Relaxed structures: Pnma CaTiO3(100) on R3c LiTaO3(11-20)

1 cell of CaTiO3(100) on 1 of LiTaO3(11-20), with [001] along [1-10-1]; the film is strained by +4.6% and −5.0% in the plane and +0.2% along its normal. The learned potential PET-MAD placed the film on the substrate, for up to three pairs of terminations. DFT then relaxed up to 6 Å on each side of the interface, with the rest of the substrate held and the rest of the film rigid, and the same atoms of each slab alone.

The interface (14 Ca, 16 Li, 90 O, 16 Ta and 14 Ti atoms), relaxed in r2SCAN+rVV10:
150
Lattice="5.4536 0 0 0.6605 7.4462 0 0 0 53.76" pbc="T T F"
O 1.728 5.272 7.23
O 1.399 1.202 7.722
O 5.033 3.453 7.944
Ta 5.878 5.208 8.401
O 5.327 7.134 8.537
Li 2.701 0.148 8.64
Ta 5.378 1.623 8.608
Li 3.122 3.708 8.68
O 3.399 1.908 9.531
O 1.566 4.666 9.774
O 4.299 4.86 10.087
O 0.656 1.926 10.299
O 2.744 7.153 10.535
Ta 2.565 1.626 11.192
Li 5.759 3.82 11.155
Ta 2.895 5.355 11.199
Li 0.15 0.046 11.375
O 2.548 3.41 11.845
O 1.032 5.703 12.136
O 4.054 0.999 12.193
O 1.311 1.03 12.76
O 3.772 5.703 12.85
O 5.239 3.431 13.116
Li 2.76 0.021 13.769
Ta 5.257 1.629 13.769
Li 3.09 3.744 13.769
Ta 5.587 5.352 13.769
O 5.569 7.154 14.422
O 3.444 1.983 14.678
O 1.66 4.754 14.763
O 4.387 4.754 15.331
O 0.717 1.983 15.417
O 2.842 7.154 15.672
Li 0.033 0.021 16.325
Ta 2.53 1.629 16.325
Li 0.363 3.744 16.325
Ta 2.86 5.352 16.325
O 2.512 3.431 16.979
O 1.047 5.706 17.234
O 4.056 1.031 17.32
O 1.33 1.031 17.887
O 3.774 5.706 17.973
O 5.239 3.431 18.228
Li 2.76 0.021 18.882
Ta 5.257 1.629 18.882
Li 3.09 3.744 18.882
Ta 5.587 5.352 18.882
O 5.569 7.154 19.535
O 3.444 1.983 19.79
O 1.66 4.754 19.876
O 4.387 4.754 20.444
O 0.717 1.983 20.529
O 2.842 7.154 20.785
Li 0.033 0.021 21.438
Ta 2.53 1.629 21.438
Li 0.363 3.744 21.438
Ta 2.86 5.352 21.438
O 2.512 3.431 22.091
O 4.047 1.024 22.434
O 1.048 5.707 22.35
O 1.323 1.028 22.997
O 3.776 5.709 23.086
O 5.244 3.431 23.334
Li 2.768 0.04 23.972
Ta 5.261 1.642 23.997
Li 3.095 3.729 23.98
Ta 5.584 5.37 23.998
O 5.58 7.151 24.676
O 3.438 1.97 24.889
O 1.681 4.784 24.968
O 0.704 2.004 25.633
O 4.416 4.727 25.559
O 2.897 7.155 25.908
Ta 2.521 1.611 26.535
Ta 2.862 5.338 26.511
Li 5.438 0.064 26.701
Li 0.378 3.746 26.669
O 2.447 3.441 27.123
O 1.165 5.693 27.616
O 4.012 1.262 27.666
O 1.266 1.071 28.055
O 3.859 5.542 28.145
O 5.647 3.434 28.976
Ti 5.296 1.603 29.191
Ti 5.588 5.446 29.179
Ca 2.719 3.678 29.383
Ca 3.129 7.283 29.513
O 5.43 7.195 29.665
O 3.737 1.948 30.427
O 1.624 5.469 30.503
O 4.255 4.94 30.637
O 1.015 1.476 30.764
Ca 5.445 3.405 31.836
O 3.474 7.189 31.883
Ti 2.598 1.66 31.986
Ti 2.987 5.351 31.985
Ca 5.882 7.245 32.047
O 2.291 3.504 32.111
O 4.154 1.924 33.126
O 4.374 4.993 33.237
O 1.355 1.302 33.497
O 1.698 5.661 33.464
Ca 2.782 3.523 34.482
O 5.356 7.222 34.59
Ti 5.301 1.62 34.693
Ti 5.632 5.34 34.691
O 0.457 3.463 34.796
Ca 3.03 7.162 34.901
O 3.772 1.932 35.872
O 4.045 5.039 35.851
O 1.377 5.655 36.24
O 0.987 1.317 36.263
Ca 5.426 3.439 37.211
O 3.514 7.186 37.317
Ti 2.574 1.618 37.421
Ti 2.905 5.342 37.419
O 2.299 3.499 37.523
Ca 5.84 7.246 37.63
O 4.165 1.922 38.578
O 4.436 5.029 38.602
O 1.379 1.308 38.968
O 1.768 5.645 38.989
Ca 2.782 3.523 39.938
O 5.356 7.222 40.046
Ti 5.301 1.62 40.149
Ti 5.632 5.34 40.147
O 0.457 3.463 40.251
Ca 3.03 7.162 40.357
O 3.772 1.932 41.328
O 4.045 5.039 41.307
O 0.974 1.299 41.727
O 1.379 5.681 41.691
Ca 5.362 3.415 42.613
O 3.507 7.192 42.792
Ti 2.477 1.592 42.903
Ti 2.816 5.348 42.89
O 2.332 3.511 42.959
Ca 5.811 7.225 43.105
O 4.204 1.843 44.011
O 4.542 5.077 43.998
O 1.431 1.466 44.44
O 1.824 5.631 44.446
Ca 2.543 3.536 45.412
Ti 5.298 5.273 45.641
Ti 4.968 1.681 45.663
Ca 2.837 7.269 45.822
O 5.838 7.226 45.861
O 0.338 3.474 45.984
O 3.801 5.341 46.529
O 3.47 1.779 46.554

The strained slab of Pnma CaTiO3(100) alone (14 Ca, 42 O and 14 Ti atoms), relaxed in r2SCAN+rVV10:
70
Lattice="5.4536 0 0 0.6605 7.4462 0 0 0 32" pbc="T T F"
O 1.636 1.444 6.865
O 1.969 5.345 6.897
O 5.422 7.206 7.439
Ca 2.906 3.411 7.617
O 5.417 3.453 7.606
Ti 0.143 1.544 7.76
Ti 5.928 5.414 7.787
Ca 3.219 7.147 8.024
O 3.688 1.762 8.975
O 3.949 5.055 8.969
O 0.92 1.37 9.406
O 1.242 5.623 9.424
Ca 5.41 3.451 10.29
Ti 2.643 1.64 10.524
Ti 2.965 5.33 10.538
O 3.453 7.166 10.483
O 2.261 3.484 10.611
Ca 5.872 7.272 10.816
O 4.141 1.944 11.688
O 4.399 4.983 11.723
O 1.33 1.284 12.093
O 1.725 5.624 12.123
Ca 2.78 3.523 13.062
O 5.354 7.221 13.17
Ti 5.298 1.619 13.273
Ti 5.629 5.34 13.271
O 0.455 3.462 13.376
Ca 3.027 7.161 13.482
O 4.043 5.038 14.431
O 3.769 1.932 14.452
O 0.985 1.316 14.843
O 1.374 5.655 14.82
Ca 5.424 3.438 15.791
O 3.512 7.185 15.898
Ti 2.572 1.617 16.001
Ti 2.902 5.342 15.999
O 2.296 3.498 16.103
Ca 5.837 7.246 16.211
O 4.162 1.922 17.158
O 4.433 5.029 17.182
O 1.377 1.307 17.549
O 1.765 5.644 17.57
Ca 2.78 3.523 18.518
O 5.354 7.221 18.626
Ti 5.298 1.619 18.729
Ti 5.629 5.34 18.727
O 0.455 3.462 18.832
Ca 3.027 7.161 18.937
O 3.769 1.932 19.908
O 4.043 5.038 19.887
O 0.971 1.299 20.307
O 1.376 5.681 20.272
Ca 5.359 3.414 21.193
O 3.504 7.192 21.372
Ti 2.474 1.591 21.483
O 2.33 3.51 21.539
Ti 2.813 5.347 21.47
Ca 5.808 7.224 21.685
O 4.202 1.843 22.591
O 4.539 5.077 22.578
O 1.428 1.466 23.02
O 1.821 5.63 23.026
Ca 2.54 3.536 23.992
Ti 4.965 1.681 24.243
Ti 5.295 5.273 24.221
O 5.835 7.226 24.441
Ca 2.835 7.269 24.403
O 0.335 3.473 24.564
O 3.468 1.779 25.134
O 3.798 5.34 25.11

The interface (14 Ca, 16 Li, 90 O, 16 Ta and 14 Ti atoms), relaxed in r2SCAN+rVV10:
150
Lattice="5.4536 0 0 0.6605 7.4462 0 0 0 51.84" pbc="T T F"
O 1.459 1.001 6.516
O 3.684 5.318 6.623
O 5.577 3.393 6.749
Li 2.628 3.689 7.222
Li 3.29 7.171 7.205
Ta 5.497 1.573 7.43
Ta 5.247 5.171 7.534
O 5.441 7.133 7.576
O 3.503 2.045 8.284
O 1.659 4.832 8.459
O 0.751 1.888 9.117
O 4.472 4.71 9.165
O 2.903 7.151 9.327
Ta 2.657 1.63 9.908
Ta 2.766 5.359 9.988
Li 0.175 0.107 10.141
Li 0.433 3.647 10.072
O 2.503 3.407 10.624
O 1.067 5.752 10.929
O 4.098 1.019 10.966
O 1.323 1.058 11.548
O 3.78 5.685 11.644
O 5.239 3.431 11.908
Li 2.76 0.021 12.561
Ta 5.257 1.629 12.561
Li 3.09 3.744 12.561
Ta 5.587 5.352 12.561
O 5.569 7.154 13.214
O 3.444 1.983 13.47
O 1.66 4.754 13.555
O 4.387 4.754 14.123
O 0.717 1.983 14.209
O 2.842 7.154 14.464
Li 0.033 0.021 15.117
Ta 2.53 1.629 15.117
Li 0.363 3.744 15.117
Ta 2.86 5.352 15.117
O 2.512 3.431 15.771
O 1.047 5.706 16.026
O 4.056 1.031 16.112
O 1.33 1.031 16.679
O 3.774 5.706 16.765
O 5.239 3.431 17.02
Li 2.76 0.021 17.674
Ta 5.257 1.629 17.674
Li 3.09 3.744 17.674
Ta 5.587 5.352 17.674
O 5.569 7.154 18.327
O 3.444 1.983 18.582
O 1.66 4.754 18.668
O 4.387 4.754 19.236
O 0.717 1.983 19.321
O 2.842 7.154 19.577
Li 0.033 0.021 20.23
Ta 2.53 1.629 20.23
Li 0.363 3.744 20.23
Ta 2.86 5.352 20.23
O 2.512 3.431 20.884
O 1.048 5.707 21.142
O 4.047 1.024 21.226
O 1.323 1.028 21.79
O 3.777 5.709 21.877
O 5.244 3.43 22.127
Li 2.768 0.038 22.764
Ta 5.261 1.641 22.789
Li 3.095 3.728 22.772
Ta 5.584 5.368 22.79
O 5.58 7.151 23.468
O 3.438 1.969 23.68
O 1.682 4.784 23.759
O 0.703 2.004 24.425
O 4.416 4.727 24.352
O 2.897 7.155 24.699
Ta 2.519 1.61 25.326
Ta 2.861 5.337 25.303
Li 5.434 0.061 25.492
Li 0.374 3.745 25.467
O 2.448 3.44 25.915
O 1.164 5.691 26.407
O 4.009 1.26 26.459
O 1.264 1.071 26.846
O 3.859 5.543 26.938
O 5.642 3.433 27.763
Ti 5.296 1.603 27.982
Ti 5.588 5.445 27.97
Ca 2.721 3.678 28.173
Ca 3.131 7.285 28.304
O 5.43 7.194 28.458
O 3.734 1.947 29.219
O 1.624 5.466 29.293
O 4.256 4.939 29.429
O 1.013 1.477 29.555
Ca 5.446 3.405 30.63
O 3.472 7.188 30.674
Ti 2.598 1.66 30.778
Ti 2.987 5.35 30.776
Ca 5.883 7.246 30.838
O 2.29 3.503 30.903
O 4.153 1.923 31.917
O 4.372 4.992 32.029
O 1.353 1.302 32.288
O 1.696 5.66 32.255
Ca 2.781 3.523 33.273
O 5.355 7.221 33.382
Ti 5.3 1.619 33.485
Ti 5.63 5.34 33.483
O 0.456 3.462 33.587
Ca 3.029 7.161 33.693
O 4.044 5.038 34.643
O 3.771 1.932 34.664
O 1.376 5.655 35.031
O 0.986 1.316 35.055
Ca 5.425 3.438 36.003
O 3.513 7.185 36.109
Ti 2.573 1.617 36.213
Ti 2.904 5.342 36.211
O 2.298 3.498 36.315
Ca 5.839 7.246 36.422
O 4.164 1.921 37.369
O 4.435 5.029 37.394
O 1.378 1.307 37.76
O 1.766 5.644 37.781
Ca 2.781 3.523 38.729
O 5.355 7.221 38.838
Ti 5.3 1.619 38.941
Ti 5.63 5.34 38.939
O 0.456 3.462 39.043
Ca 3.029 7.161 39.149
O 3.771 1.932 40.119
O 4.044 5.038 40.099
O 0.973 1.299 40.519
O 1.378 5.681 40.483
Ca 5.361 3.414 41.405
O 3.506 7.192 41.583
Ti 2.476 1.591 41.694
Ti 2.815 5.347 41.682
O 2.331 3.51 41.751
Ca 5.81 7.224 41.897
O 4.203 1.843 42.802
O 4.541 5.077 42.789
O 1.43 1.466 43.232
O 1.823 5.63 43.237
Ca 2.542 3.536 44.204
Ti 5.297 5.273 44.433
Ti 4.967 1.681 44.455
Ca 2.836 7.268 44.614
O 5.837 7.226 44.652
O 0.337 3.473 44.776
O 3.469 1.779 45.346
O 3.8 5.34 45.321
